Relaxed structures: Pm-3m HfIr3(110) on R-3m NaScO2(10-14)

3 cells of HfIr3(110) on 3 of NaScO2(10-14), with [1-11] along [20-2-1]; the film is strained by −1.6% and −4.8% in the plane and +2.0% along its normal. The learned potential PET-MAD placed the film on the substrate, for up to three pairs of terminations. DFT then relaxed up to 6 Å on each side of the interface, with the rest of the substrate held and the rest of the film rigid, and the same atoms of each slab alone.

The interface (15 Hf, 45 Ir, 24 Na, 48 O and 24 Sc atoms), relaxed in r2SCAN+rVV10:
156
Lattice="0 6.4756 0 -9.465 0 0 0 0 44.8" pbc="T T F"
Na -7.887 2.211 6.85
Na -4.732 2.211 6.85
Na -1.577 2.211 6.85
O -6.312 4.053 6.887
O -3.157 4.053 6.887
O -0.002 4.053 6.887
O -9.464 0.351 7.108
O -6.309 0.351 7.108
O -3.154 0.351 7.108
Sc -7.889 5.35 7.081
Sc -4.734 5.35 7.081
Sc -1.579 5.35 7.081
O -7.888 5.541 9.106
O -4.733 5.541 9.106
O -1.578 5.541 9.106
Sc -6.311 0.523 9.2
Sc -3.156 0.523 9.2
Sc -0.001 0.523 9.2
Na -6.311 3.714 9.237
Na -3.156 3.714 9.237
Na -0.001 3.714 9.237
O -7.887 1.916 9.358
O -4.732 1.916 9.358
O -1.577 1.916 9.358
O -6.31 0.598 11.342
O -3.155 0.598 11.342
O 0 0.598 11.342
Sc -7.887 2.028 11.471
Sc -4.732 2.028 11.471
Sc -1.577 2.028 11.471
Na -7.887 5.265 11.471
Na -4.732 5.265 11.471
Na -1.577 5.265 11.471
O -6.31 3.458 11.599
O -3.155 3.458 11.599
O 0 3.458 11.599
O -7.887 2.135 13.601
O -4.732 2.135 13.601
O -1.577 2.135 13.601
Na -6.31 0.327 13.73
Na -3.155 0.327 13.73
Na 0 0.327 13.73
Sc -6.31 3.565 13.73
Sc -3.155 3.565 13.73
Sc 0 3.565 13.73
O -7.887 4.995 13.858
O -4.732 4.995 13.858
O -1.577 4.995 13.858
O -6.31 3.672 15.86
O -3.155 3.672 15.86
O 0 3.672 15.86
Na -7.887 1.864 15.989
Na -4.732 1.864 15.989
Na -1.577 1.864 15.989
Sc -7.887 5.102 15.989
Sc -4.732 5.102 15.989
Sc -1.577 5.102 15.989
O -6.31 0.056 16.117
O -3.155 0.056 16.117
O 0 0.056 16.117
O -7.887 5.209 18.119
O -4.732 5.209 18.119
O -1.577 5.209 18.119
Sc -3.136 0.15 18.245
Sc -6.323 0.151 18.247
Na -6.319 3.391 18.234
Na -3.137 3.401 18.247
Sc -0.006 0.171 18.254
Na -0.011 3.396 18.256
O -7.887 1.579 18.357
O -4.73 1.591 18.395
O -1.582 1.58 18.37
O -6.292 0.263 20.364
O -3.175 0.278 20.373
O 0 0.254 20.369
Sc -4.709 1.696 20.438
Na -4.715 4.911 20.431
Sc -7.896 1.68 20.512
Sc -1.6 1.72 20.537
Na -7.901 4.902 20.473
O -6.293 3.094 20.646
O -3.186 3.1 20.645
Na -1.566 4.954 20.591
O -0.002 3.132 20.702
O -7.857 1.738 22.511
O -1.667 1.863 22.559
O -4.758 4.589 22.615
Na -3.234 0.006 22.748
Sc -6.239 3.24 22.713
Na -6.289 6.414 22.79
Sc -0.032 3.026 22.861
Sc -3.154 3.376 22.92
Na -9.227 6.386 22.859
O -4.75 1.79 23.065
O -1.501 4.821 23.167
O -7.897 4.325 23.305
Hf -1.539 5.673 25.233
Hf -4.738 1.539 25.264
Hf -7.904 3.784 25.401
Ir -0.024 1.538 25.469
Ir -3.193 3.646 25.563
Ir -6.272 5.883 25.579
Ir -2.347 1.475 26.685
Ir -7.11 1.551 26.718
Ir -5.537 3.677 26.739
Ir -8.71 5.873 26.732
Ir -3.915 5.85 26.733
Ir -0.795 3.673 26.756
Ir -4.734 1.525 28.168
Ir -7.893 3.696 28.201
Ir -1.58 5.833 28.173
Hf -0.002 1.527 28.259
Hf -3.154 3.668 28.286
Hf -6.315 5.854 28.259
Ir -7.098 1.536 29.642
Ir -2.368 1.51 29.643
Ir -5.53 3.678 29.643
Ir -3.942 5.85 29.641
Ir -0.785 3.689 29.651
Ir -8.687 5.841 29.653
Hf -4.735 1.526 31.054
Ir -0.004 1.526 31.053
Hf -7.89 3.685 31.054
Ir -3.159 3.684 31.053
Ir -6.314 5.843 31.053
Hf -1.58 5.843 31.054
Ir -7.101 1.527 32.469
Ir -2.368 1.527 32.471
Ir -5.523 3.686 32.471
Ir -0.791 3.686 32.469
Ir -8.678 5.844 32.471
Ir -3.946 5.844 32.469
Ir -4.734 1.525 33.87
Hf -0.004 1.527 33.873
Ir -7.889 3.684 33.87
Hf -3.159 3.685 33.873
Hf -6.314 5.844 33.873
Ir -1.579 5.842 33.87
Ir -7.095 1.523 35.288
Ir -2.372 1.53 35.287
Ir -5.527 3.688 35.287
Ir -0.785 3.681 35.288
Ir -8.682 5.846 35.287
Ir -3.941 5.84 35.288
Hf -4.734 1.526 36.672
Hf -7.889 3.684 36.672
Hf -1.58 5.843 36.672
Ir 0 1.525 36.761
Ir -3.155 3.684 36.761
Ir -6.31 5.842 36.761
Ir -7.104 1.527 38.004
Ir -2.359 1.523 38.001
Ir -5.514 3.682 38.001
Ir -0.794 3.685 38.004
Ir -8.669 5.84 38.001
Ir -3.949 5.844 38.004

The strained slab of Pm-3m HfIr3(110) alone (15 Hf and 45 Ir atoms), relaxed in r2SCAN+rVV10:
60
Lattice="0 6.4756 0 -9.465 0 0 0 0 25.6" pbc="T T F"
Hf -4.741 1.553 6.52
Hf -7.896 3.711 6.52
Hf -1.586 5.87 6.52
Ir -0.008 1.553 6.552
Ir -3.163 3.711 6.552
Ir -6.318 5.87 6.552
Ir -7.102 1.543 7.809
Ir -2.38 1.563 7.81
Ir -5.535 3.721 7.81
Ir -0.792 3.702 7.809
Ir -8.69 5.88 7.81
Ir -3.947 5.86 7.809
Ir -4.741 1.553 9.239
Ir -7.896 3.711 9.239
Ir -1.586 5.87 9.239
Hf -0.008 1.553 9.316
Hf -3.163 3.711 9.316
Hf -6.318 5.87 9.316
Ir -2.377 1.548 10.718
Ir -7.104 1.558 10.719
Ir -5.532 3.706 10.718
Ir -0.794 3.717 10.719
Ir -8.688 5.865 10.718
Ir -3.949 5.875 10.719
Hf -4.74 1.553 12.125
Ir -0.009 1.553 12.124
Hf -7.895 3.712 12.125
Ir -3.164 3.711 12.124
Ir -6.319 5.87 12.124
Hf -1.585 5.87 12.125
Ir -7.107 1.554 13.54
Ir -2.373 1.554 13.542
Ir -5.528 3.712 13.542
Ir -0.797 3.713 13.54
Ir -8.684 5.871 13.542
Ir -3.952 5.871 13.54
Ir -4.74 1.552 14.941
Hf -0.009 1.553 14.944
Ir -7.895 3.711 14.941
Hf -3.164 3.712 14.944
Hf -6.319 5.87 14.944
Ir -1.585 5.869 14.941
Ir -7.101 1.55 16.358
Ir -2.377 1.556 16.358
Ir -5.532 3.715 16.358
Ir -0.791 3.708 16.358
Ir -8.687 5.873 16.358
Ir -3.946 5.867 16.358
Hf -4.74 1.553 17.743
Hf -7.895 3.711 17.743
Hf -1.585 5.87 17.743
Ir -0.006 1.552 17.832
Ir -3.161 3.711 17.832
Ir -6.316 5.869 17.832
Ir -7.11 1.554 19.075
Ir -2.364 1.55 19.072
Ir -5.519 3.709 19.072
Ir -0.8 3.712 19.075
Ir -8.674 5.867 19.072
Ir -3.955 5.871 19.075

The interface (15 Hf, 45 Ir, 24 Na, 48 O and 24 Sc atoms), relaxed in r2SCAN+rVV10:
156
Lattice="0 6.4756 0 -9.465 0 0 0 0 44.8" pbc="T T F"
Na -7.887 2.211 6.997
Na -4.732 2.211 6.997
Na -1.577 2.211 6.997
O -6.312 4.053 7.033
O -3.157 4.053 7.033
O -0.002 4.053 7.033
Sc -7.889 5.35 7.227
Sc -4.734 5.35 7.227
Sc -1.579 5.35 7.227
O -9.464 0.351 7.255
O -6.309 0.351 7.255
O -3.154 0.351 7.255
Sc -6.311 0.523 9.346
Sc -3.156 0.523 9.346
Sc -0.001 0.523 9.346
O -7.888 5.541 9.252
O -4.733 5.541 9.252
O -1.578 5.541 9.252
Na -6.311 3.714 9.383
Na -3.156 3.714 9.383
Na -0.001 3.714 9.383
O -7.887 1.916 9.504
O -4.732 1.916 9.504
O -1.577 1.916 9.504
O -6.31 0.598 11.489
O -3.155 0.598 11.489
O 0 0.598 11.489
Sc -7.887 2.028 11.617
Sc -4.732 2.028 11.617
Sc -1.577 2.028 11.617
Na -7.887 5.265 11.617
Na -4.732 5.265 11.617
Na -1.577 5.265 11.617
O -6.31 3.458 11.746
O -3.155 3.458 11.746
O 0 3.458 11.746
O -7.887 2.135 13.747
O -4.732 2.135 13.747
O -1.577 2.135 13.747
Na -6.31 0.327 13.876
Na -3.155 0.327 13.876
Na 0 0.327 13.876
Sc -6.31 3.565 13.876
Sc -3.155 3.565 13.876
Sc 0 3.565 13.876
O -7.887 4.995 14.004
O -4.732 4.995 14.004
O -1.577 4.995 14.004
O -6.31 3.672 16.006
O -3.155 3.672 16.006
O 0 3.672 16.006
Na -7.887 1.864 16.135
Na -4.732 1.864 16.135
Na -1.577 1.864 16.135
Sc -7.887 5.102 16.135
Sc -4.732 5.102 16.135
Sc -1.577 5.102 16.135
O -6.31 0.056 16.263
O -3.155 0.056 16.263
O 0 0.056 16.263
O -7.887 5.209 18.265
O -4.732 5.209 18.265
O -1.577 5.209 18.265
Sc -6.318 0.158 18.395
Sc -3.146 0.157 18.388
Sc 0.001 0.163 18.396
Na -6.311 3.388 18.398
Na -3.15 3.387 18.38
Na -0.001 3.398 18.401
O -7.888 1.587 18.544
O -4.739 1.577 18.541
O -1.569 1.575 18.499
O -9.452 0.255 20.515
O -6.318 0.264 20.517
O -3.157 0.262 20.502
Sc -4.719 1.657 20.64
Na -4.728 4.915 20.583
Sc -7.894 1.697 20.678
Sc -1.579 1.687 20.65
O -3.167 3.095 20.715
Na -7.871 4.904 20.653
Na -1.592 4.939 20.651
O -9.445 3.141 20.823
O -6.31 3.069 20.818
O -1.586 1.816 22.655
O -7.915 1.791 22.832
Sc -3.186 3.279 22.817
O -4.741 4.609 22.788
Na -6.355 6.409 22.818
O -4.69 1.791 22.886
Sc -6.238 3.24 22.923
Sc -0.046 3.207 22.95
Na -9.392 6.431 22.852
O -7.85 4.589 23.113
O -1.61 4.61 23.135
Na -3.161 6.459 23.081
Ir -8.614 2.026 25.248
Ir -4.064 2.042 25.182
Ir -7.254 4.384 25.191
Ir -2.271 4.367 25.203
Ir -5.55 6.393 25.433
Ir -0.802 0.016 25.456
Ir -6.345 2.134 26.607
Hf -1.657 2.182 26.577
Hf -4.712 4.219 26.565
Ir -0.013 4.269 26.628
Ir -3.181 6.433 26.623
Hf -7.902 6.431 26.737
Ir -8.717 2.132 28.023
Ir -3.964 2.114 28.018
Ir -7.101 4.269 28.021
Ir -2.395 4.288 28.025
Ir -5.538 6.424 28.068
Ir -0.816 6.455 28.078
Hf -6.337 2.12 29.457
Ir -1.604 2.132 29.455
Ir -4.753 4.273 29.45
Hf -0.017 4.283 29.461
Ir -7.911 6.438 29.482
Hf -3.179 6.44 29.479
Ir -8.699 2.123 30.884
Ir -3.966 2.122 30.885
Ir -7.121 4.281 30.885
Ir -2.389 4.281 30.884
Ir -5.544 6.44 30.884
Ir -0.811 6.439 30.885
Ir -6.334 2.121 32.3
Hf -1.6 2.122 32.301
Hf -4.755 4.28 32.301
Ir -0.024 4.28 32.3
Hf -7.91 6.439 32.301
Ir -3.179 6.438 32.3
Ir -8.7 2.115 33.709
Ir -3.964 2.129 33.708
Ir -7.119 4.287 33.708
Ir -2.39 4.273 33.709
Ir -5.545 6.432 33.709
Ir -0.809 6.446 33.708
Hf -6.333 2.122 35.11
Hf -0.023 4.281 35.11
Hf -3.178 6.439 35.11
Ir -1.599 2.121 35.171
Ir -4.754 4.279 35.171
Ir -7.909 6.438 35.171
Ir -8.7 2.128 36.585
Ir -3.961 2.113 36.586
Ir -7.116 4.271 36.586
Ir -2.39 4.287 36.585
Ir -5.545 6.445 36.585
Ir -0.806 6.43 36.586
Ir -6.333 2.119 37.879
Hf -1.599 2.12 37.897
Hf -4.754 4.279 37.897
Ir -0.024 4.277 37.879
Hf -7.909 6.437 37.897
Ir -3.179 6.436 37.879

The strained slab of Pm-3m HfIr3(110) alone (15 Hf and 45 Ir atoms), relaxed in r2SCAN+rVV10:
60
Lattice="0 6.4756 0 -9.465 0 0 0 0 25.6" pbc="T T F"
Ir -8.691 2.111 6.506
Ir -3.956 2.128 6.507
Ir -7.111 4.286 6.506
Ir -2.382 4.269 6.506
Ir -5.537 6.428 6.506
Ir -0.801 6.445 6.506
Ir -6.324 2.119 7.79
Hf -1.591 2.119 7.817
Hf -4.746 4.278 7.817
Ir -0.014 4.278 7.79
Hf -7.902 6.436 7.817
Ir -3.169 6.436 7.79
Ir -8.695 2.123 9.228
Ir -3.953 2.116 9.228
Ir -7.108 4.275 9.228
Ir -2.385 4.281 9.228
Ir -5.54 6.44 9.227
Ir -0.798 6.433 9.228
Hf -6.324 2.119 10.648
Ir -1.591 2.119 10.646
Ir -4.747 4.278 10.646
Hf -0.014 4.278 10.648
Ir -7.902 6.436 10.646
Hf -3.169 6.437 10.648
Ir -8.691 2.12 12.06
Ir -3.957 2.119 12.062
Ir -7.112 4.278 12.062
Ir -2.381 4.278 12.06
Ir -5.535 6.437 12.06
Ir -0.802 6.436 12.062
Ir -6.325 2.118 13.477
Hf -1.591 2.119 13.477
Hf -4.747 4.277 13.477
Ir -0.015 4.277 13.477
Hf -7.901 6.436 13.477
Ir -3.17 6.435 13.477
Ir -8.691 2.112 14.886
Ir -3.955 2.126 14.885
Ir -7.11 4.285 14.885
Ir -2.381 4.271 14.886
Ir -5.536 6.429 14.886
Ir -0.8 6.443 14.885
Hf -6.324 2.119 16.287
Ir -1.59 2.118 16.348
Ir -4.745 4.277 16.348
Hf -0.014 4.278 16.287
Ir -7.9 6.435 16.348
Hf -3.169 6.436 16.287
Ir -8.692 2.125 17.762
Ir -3.953 2.11 17.762
Ir -7.107 4.269 17.762
Ir -2.382 4.284 17.762
Ir -5.537 6.442 17.762
Ir -0.797 6.427 17.762
Ir -6.325 2.116 19.056
Hf -1.59 2.117 19.073
Hf -4.745 4.276 19.073
Ir -0.015 4.274 19.056
Hf -7.9 6.434 19.073
Ir -3.17 6.433 19.056
